Relaxed surfaces of InMo3Re3Te6Se2 (R3)

Miller indices refer to the conventional cell with roughly a = 10.2 Å, c = 12.1 Å. A slab's termination, or an adsorbate's site, needn't be the most stable one. Unless it was free, the lattice is the bulk crystal's, which may come from another functional.

A (10-11) slab (2 In, 6 Mo, 6 Re, 4 Se and 12 Te atoms), relaxed in r2SCAN+rVV10 with the first 11 atoms held:
30
Lattice="7.1178 0 0 -0.079 7.1174 0 0 0 27.9579" pbc="T T F"
Re 3.026 5.231 11.378
Te 6.213 1.774 11.623
Re 4.015 3.071 12.547
Te 2.63 0.689 12.573
Se 5.201 5.259 12.589
Te 1.705 4.282 13.551
In 6.979 7.057 14.407
Te 5.186 2.609 15.136
Se 1.595 1.613 16.099
Mo 2.794 3.819 16.164
Te 4.184 6.18 16.211
In 6.888 0.083 7.4
Te 5.194 2.856 7.967
Se 1.684 1.717 8.893
Mo 2.901 3.903 9.092
Te 4.25 6.274 9.089
Te 0.669 5.253 9.929
Mo 3.875 1.758 10.193
Re 5.204 4.065 10.407
Mo 1.7 2.886 11.174
Te 0.582 5.206 17.092
Mo 3.789 1.647 17.31
Re 5.128 3.99 17.528
Mo 1.6 2.827 18.301
Re 2.948 5.145 18.506
Te 6.113 1.699 18.806
Re 3.885 2.966 19.564
Te 2.522 0.613 19.684
Se 5.124 5.122 19.773
Te 1.759 4.128 20.724

A (10-11) slab (4 In, 12 Mo, 12 Re, 8 Se and 24 Te atoms), relaxed in r2SCAN+rVV10 with the first 22 atoms held:
60
Lattice="7.1178 0 0 0.158 14.2347 0 0 0 28.8138" pbc="T T F"
Te 1.784 0.885 11.623
Te 1.863 8.003 11.623
Re 3.105 3.069 12.547
Re 3.184 10.186 12.547
Se 5.28 1.858 12.589
Te 0.739 4.48 12.573
Se 5.359 8.975 12.589
Te 0.818 11.597 12.573
Te 4.342 5.365 13.551
Te 4.421 12.482 13.551
In 7.058 0.061 14.407
In 7.137 7.178 14.407
Te 2.63 1.903 15.136
Te 2.709 9.02 15.136
Se 1.674 5.505 16.099
Se 1.753 12.622 16.099
Te 6.213 2.865 16.211
Mo 3.867 4.282 16.164
Te 6.292 9.982 16.211
Mo 3.946 11.399 16.164
Te 5.265 6.479 17.084
Te 5.344 13.597 17.084
In 0.108 0.237 7.406
Te 2.883 1.891 7.974
Te 2.931 9.028 8.007
Se 1.776 5.429 8.907
Se 1.871 12.512 8.884
Te 6.303 2.819 9.096
Mo 3.936 4.178 9.099
Te 6.383 9.868 9.107
Mo 4.047 11.271 9.097
Te 5.319 6.378 9.907
Te 5.411 13.498 9.925
Mo 1.8 3.229 10.19
Mo 1.875 10.33 10.194
Re 4.092 1.864 10.412
Re 4.173 8.976 10.414
Mo 2.953 5.386 11.166
Mo 3.031 12.501 11.172
Re 5.283 4.033 11.389
Re 5.367 11.143 11.381
Mo 1.689 3.306 17.302
Mo 1.76 10.43 17.311
Re 4.012 1.945 17.53
Re 4.094 9.065 17.526
Mo 2.888 5.479 18.302
Mo 2.965 12.599 18.304
Re 5.184 4.113 18.511
Re 5.27 11.233 18.509
Te 1.711 0.981 18.8
Te 1.765 8.094 18.776
Re 3.008 3.19 19.571
Re 3.064 10.321 19.568
Te 0.642 4.526 19.688
Te 0.734 11.72 19.688
Se 5.145 1.926 19.771
Se 5.216 9.059 19.785
Te 4.263 12.432 20.73
Te 4.172 5.34 20.754
In 7.079 7.146 21.327

A (11-23) slab (4 In, 12 Mo, 12 Re, 8 Se and 24 Te atoms), relaxed in r2SCAN+rVV10 with the first 26 atoms held:
60
Lattice="7.1178 0 0 0.079 15.9862 0 0 0 28.9035" pbc="T T F"
Re 3.105 14.71 11.531
Te 6.213 6.545 11.733
Te 1.784 12.344 11.676
Se 5.28 13.645 12.108
Mo 1.7 7.44 12.531
Mo 2.873 9.807 12.453
Re 5.197 8.68 13.223
Re 4.015 6.313 13.308
Se 1.595 2.486 13.627
Te 5.186 3.798 14.075
Te 0.66 9.612 14.094
Mo 3.788 1.42 14.229
Te 2.63 14.819 14.368
In 7.058 12.844 14.535
Te 4.263 10.84 14.576
Re 3.026 8.337 14.699
Te 1.705 5.971 14.844
Te 6.134 0.172 14.902
Se 5.201 7.271 15.276
Mo 2.794 3.434 15.621
Mo 1.621 1.067 15.699
Re 5.118 2.307 16.392
Re 4.015 15.926 16.477
Se 1.595 12.099 16.796
Te 5.186 13.411 17.244
Te 0.58 3.239 17.263
Se 1.826 15.244 7.214
Te 5.192 0.609 7.823
Te 2.92 11.623 7.937
Mo 3.984 14.179 7.953
In 0.163 9.936 8.126
Te 6.329 12.942 8.554
Mo 2.918 0.133 9.276
Mo 1.818 13.802 9.332
Re 5.301 15.047 10.068
Re 4.103 12.674 10.155
Se 1.696 8.825 10.398
Te 0.677 0.02 10.848
Te 5.249 10.137 10.873
Te 2.767 5.267 11.131
Mo 3.865 7.793 11.118
In 7.024 3.253 11.291
Te 4.25 1.239 11.399
Mo 3.785 11.039 17.355
Te 2.536 8.433 17.508
In 7.036 6.449 17.714
Re 2.94 1.957 17.771
Te 4.106 4.394 17.862
Te 6.103 9.737 18.083
Te 1.721 15.624 18.069
Se 5.082 0.912 18.494
Mo 1.573 10.675 18.845
Mo 2.802 13.056 18.776
Re 3.865 9.606 19.56
Re 5.107 11.903 19.565
Te 0.564 12.86 20.408
Re 2.89 11.535 20.907
Te 4.097 13.933 21.048
Te 1.717 9.116 21.131
Se 5.04 10.44 21.611

A (01-12) slab (3 In, 9 Mo, 9 Re, 6 Se and 18 Te atoms), relaxed in r2SCAN+rVV10 with the first 19 atoms held:
45
Lattice="7.1178 0 0 0 10.1218 0 0 0 29.6615" pbc="T T F"
Se 1.595 5.061 12.294
Te 5.186 6.446 12.309
Se 5.201 0 12.363
Te 1.705 8.751 12.359
Mo 3.788 4.237 13.2
Mo 2.794 6.585 13.892
Te 2.551 1.822 14.142
Te 6.134 3.262 14.23
Mo 1.621 4.361 14.707
In 6.979 0 14.919
Re 5.118 5.756 14.976
Te 0.58 6.914 15.512
Te 4.184 8.231 15.585
Re 3.935 3.534 15.798
Re 2.947 5.892 16.485
Se 1.516 0 17.299
Te 5.107 1.386 17.314
Te 1.626 3.69 17.364
Se 5.122 5.061 17.367
Se 1.751 10.101 7.224
Te 5.195 1.446 7.373
Mo 3.908 9.318 8.26
Mo 2.924 1.457 8.904
Te 2.818 6.898 9.05
Te 6.248 8.322 9.225
In 7.112 5.142 9.742
Mo 1.736 9.401 9.687
Re 5.23 0.686 9.988
Te 0.685 1.853 10.428
Te 4.264 3.176 10.569
Re 4.025 8.588 10.82
Re 3.033 0.835 11.491
Mo 3.711 9.295 18.164
Mo 2.72 1.531 18.882
Te 2.466 6.872 19.127
Te 6.029 8.293 19.265
Mo 1.501 9.409 19.694
In 6.958 5.002 19.892
Re 5.024 0.694 19.991
Te 0.474 1.829 20.525
Re 3.793 8.629 20.708
Te 4.004 3.114 20.758
Re 2.818 0.76 21.389
Te 1.647 8.652 22.355
Se 4.965 10.063 22.396

A (2-1-13) slab (4 In, 12 Mo, 12 Re, 8 Se and 24 Te atoms), relaxed in r2SCAN+rVV10 with the first 33 atoms held:
60
Lattice="7.1178 0 0 -0.079 15.9862 0 0 0 29.7491" pbc="T T F"
Re 3.856 13.147 11.515
In 6.9 9.515 11.786
Mo 2.714 5.834 11.918
Mo 3.709 3.387 11.996
Se 5.043 15.088 12.527
Te 4.105 7.927 13.011
Te 1.547 13.785 12.953
Re 5.039 5.386 13.207
Te 6.055 2.784 13.279
Mo 1.542 3.978 13.388
Te 0.501 6.654 13.354
Te 2.472 1.389 13.646
Te 5.028 11.581 13.627
Se 1.437 10.26 14.047
Re 2.868 5.988 14.598
Re 3.856 3.534 14.684
In 6.821 15.888 14.955
Mo 2.635 12.207 15.087
Mo 3.63 9.761 15.165
Se 5.043 5.475 15.696
Te 1.547 4.172 16.122
Te 4.026 14.3 16.18
Te 5.976 9.157 16.448
Re 4.96 11.76 16.376
Te 0.422 13.027 16.522
Mo 1.463 10.351 16.557
Te 5.028 1.968 16.796
Te 2.393 7.763 16.815
Se 1.437 0.647 17.215
Re 2.789 12.362 17.767
Re 3.777 9.907 17.852
In 6.821 6.275 18.123
Mo 2.635 2.594 18.255
Te 5.027 14.895 7.324
Se 1.578 13.459 7.644
In 6.757 3.031 8.712
Mo 2.755 15.385 8.777
Mo 3.739 13.038 8.87
Te 4.154 1.561 9.832
Re 5.058 14.992 10.047
Te 0.595 0.243 10.116
Te 6.08 12.385 10.101
Mo 1.568 13.559 10.204
Te 2.637 10.99 10.376
Te 5.02 5.36 10.492
Se 1.511 3.93 10.827
Re 2.87 15.604 11.439
Mo 3.624 0.128 18.304
Se 4.975 11.812 18.898
Te 1.604 10.455 19.317
Te 3.923 4.679 19.542
Re 4.939 2.134 19.562
Mo 1.403 0.715 19.711
Te 0.389 3.399 19.713
Te 5.854 15.497 19.673
Te 2.259 14.122 19.956
Re 3.699 0.283 20.914
Re 2.731 2.64 20.871
Se 4.877 2.165 22.081
Te 1.556 0.827 22.471
